Relaxed surfaces of ZnCdO2 (Pmc21)

Miller indices refer to the conventional cell with roughly a = 3.4 Å, b = 6.0 Å, c = 5.5 Å. A slab's termination, or an adsorbate's site, needn't be the most stable one. Unless it was free, the lattice is the bulk crystal's, which may come from another functional.

A (110) slab (8 Cd, 16 O and 8 Zn atoms), relaxed in r2SCAN:
32
Lattice="5.4734 0 0 0 6.8794 0 0 0 24.2914" pbc="T T F"
O 0.805 3.613 7.245
O 0.514 6.78 7.316
Cd 2.603 6.815 7.428
Zn 2.581 3.446 7.712
Cd 0.015 1.822 8.083
Zn 0.032 5.119 8.143
O 3.536 5.032 8.154
O 3.292 1.784 8.325
O 0.547 5.082 10.133
O 0.806 1.913 10.199
Zn 2.752 1.766 10.277
Cd 2.757 5.158 10.259
Cd 0.044 0.099 11.101
O 3.543 3.335 11.123
Zn 0.036 3.447 11.115
O 3.296 0.14 11.244
O 0.559 3.414 13.047
Zn 2.773 0.107 13.177
O 0.806 0.219 13.169
Cd 2.781 3.455 13.191
Zn 0.015 1.788 14.014
Cd 0.021 5.275 14.032
O 3.543 1.641 14.092
O 3.284 5.351 14.159
O 0.555 1.77 15.967
Zn 2.769 5.314 16.149
O 0.799 5.402 16.138
Cd 2.752 1.732 16.208
Zn 5.317 0.108 16.58
Cd 5.339 3.618 16.864
O 3.251 3.653 16.975
O 3.542 6.82 17.046

A (010) slab (6 Cd, 12 O and 6 Zn atoms), relaxed in r2SCAN:
24
Lattice="3.3821 0 0 0 5.4734 0 0 0 30.2642" pbc="T T F"
O 1.691 3.2 7.235
Cd 1.691 5.253 7.546
Zn 0 2.729 8.057
O 0 0.796 8.37
O 0 3.563 9.921
Zn 0 0.03 10.205
Cd 1.691 2.782 11.045
O 1.691 0.555 11.085
Cd 1.691 0.027 13.225
O 1.691 3.282 13.202
Zn 0 2.783 14.13
O 0 0.83 14.335
O 0 3.566 15.929
Zn 0 0.047 16.134
Cd 1.691 2.764 17.04
O 1.691 0.545 17.062
Cd 1.691 0.045 19.22
O 1.691 3.292 19.179
Zn 0 2.766 20.06
O 0 0.826 20.343
O 0 3.533 21.894
Zn 0 5.466 22.207
Cd 1.691 2.516 22.718
O 1.691 0.464 23.029

A (100) slab (8 Cd, 16 O and 8 Zn atoms), relaxed in r2SCAN with the first 16 atoms held:
32
Lattice="5.4734 0 0 0 5.9906 0 0 0 26.2173" pbc="T T F"
Cd 0.001 1.044 10.572
O 3.253 1.094 10.572
O 0.516 4.896 10.572
Cd 2.737 4.947 10.572
Zn 2.746 2.023 12.263
O 0.787 2.172 12.263
O 3.524 3.819 12.263
Zn 0.01 3.968 12.263
Cd 0.001 1.044 13.954
O 3.253 1.094 13.954
O 0.516 4.896 13.954
Cd 2.737 4.947 13.954
Zn 2.746 2.023 15.645
O 0.787 2.172 15.645
O 3.524 3.819 15.645
Zn 0.01 3.968 15.645
O 3.264 1.083 7.234
O 0.527 4.907 7.234
Cd 5.376 0.943 7.312
Cd 2.639 5.048 7.312
O 0.779 2.172 8.847
O 3.515 3.818 8.847
Zn 2.743 2.015 8.858
Zn 0.006 3.976 8.858
O 3.316 1.124 17.321
O 0.579 4.867 17.321
Cd 0.06 0.993 17.395
Cd 2.797 4.997 17.395
Zn 2.665 2.303 18.738
Zn 5.402 3.688 18.738
O 0.852 2.104 19.072
O 3.588 3.886 19.072

A (120) slab (10 Cd, 20 O and 10 Zn atoms), relaxed in r2SCAN:
40
Lattice="5.4734 0 0 0 9.0356 0 0 0 24.8055" pbc="T T F"
O 0.818 6.523 7.212
Zn 2.595 6.14 7.571
O 3.268 4.386 7.676
Cd 5.333 4.728 7.715
O 0.55 0.513 8.317
Cd 2.657 0.504 8.392
O 3.54 7.579 8.46
Zn 0.046 7.716 8.533
Zn 2.749 3.8 9.475
O 0.794 3.975 9.538
Cd 0.019 1.957 9.799
O 3.278 1.944 9.876
O 0.54 7.013 10.414
Cd 2.764 7.057 10.507
O 3.535 5.048 10.8
Zn 0.03 5.157 10.911
Zn 2.761 1.333 11.704
O 0.807 1.438 11.791
Cd 0.043 8.447 12.003
O 3.286 8.482 12.082
O 0.549 4.526 12.724
Cd 2.78 4.56 12.802
O 3.544 2.534 13.015
Zn 0.024 2.639 13.102
Zn 2.767 7.85 13.895
O 0.799 7.96 14.006
Cd 0.027 5.95 14.299
O 3.277 5.994 14.391
O 0.541 2.028 14.929
Cd 2.756 2.015 15.006
Zn 0.012 0.172 15.33
O 3.53 9.033 15.268
Zn 2.782 5.291 16.272
O 0.803 5.428 16.346
Cd 5.394 3.468 16.413
O 3.287 3.459 16.488
Cd 2.596 8.28 17.09
O 0.532 8.622 17.129
Zn 5.331 6.867 17.235
O 3.554 6.484 17.593

A (100) slab (16 Cd, 32 O and 16 Zn atoms), relaxed in r2SCAN:
64
Lattice="5.4734 0 0 0 11.9813 0 0 0 27.9083" pbc="T T F"
O 0.797 8.112 7.041
O 3.534 9.86 7.041
Zn 2.609 8.288 7.421
Zn 5.345 9.684 7.421
Cd 0.037 6.879 8.634
Cd 2.774 11.093 8.634
O 3.289 7.059 8.772
O 0.552 10.913 8.772
O 3.298 1.109 9.132
O 0.562 4.881 9.132
Cd 5.41 0.967 9.167
Cd 2.674 5.023 9.167
O 0.785 8.139 10.378
O 3.522 9.833 10.378
Zn 2.748 8.047 10.469
Zn 0.011 9.925 10.469
Zn 2.759 2.026 10.735
O 0.794 2.158 10.707
O 3.531 3.832 10.707
Zn 0.022 3.965 10.735
Cd 0.026 6.998 12.064
O 3.267 7.069 12.116
O 0.53 10.903 12.116
Cd 2.762 10.973 12.064
Cd 0.013 1.04 12.446
O 3.263 1.104 12.441
O 0.527 4.887 12.441
Cd 2.749 4.951 12.446
Zn 2.75 8.023 13.79
O 0.786 8.151 13.78
O 3.522 9.821 13.78
Zn 0.013 9.949 13.79
Zn 2.75 2.032 14.118
O 0.786 2.16 14.128
O 3.522 3.83 14.128
Zn 0.013 3.958 14.118
Cd 0.013 7.031 15.463
O 3.263 7.095 15.467
O 0.527 10.877 15.467
Cd 2.749 10.941 15.463
Cd 0.026 1.008 15.845
O 3.267 1.079 15.793
O 0.53 4.912 15.793
Cd 2.762 4.983 15.845
Zn 2.759 8.016 17.173
O 0.794 8.149 17.201
O 3.531 9.823 17.201
Zn 0.022 9.956 17.173
Zn 2.748 2.056 17.439
Zn 0.011 3.934 17.439
O 0.785 2.148 17.531
O 3.522 3.843 17.531
Cd 5.41 6.958 18.741
Cd 2.674 11.014 18.741
O 3.298 7.1 18.776
O 0.562 10.872 18.776
O 3.289 1.068 19.137
O 0.552 4.923 19.137
Cd 0.037 0.888 19.274
Cd 2.774 5.103 19.274
Zn 2.609 2.297 20.487
Zn 5.345 3.694 20.487
O 0.797 2.121 20.868
O 3.534 3.869 20.868
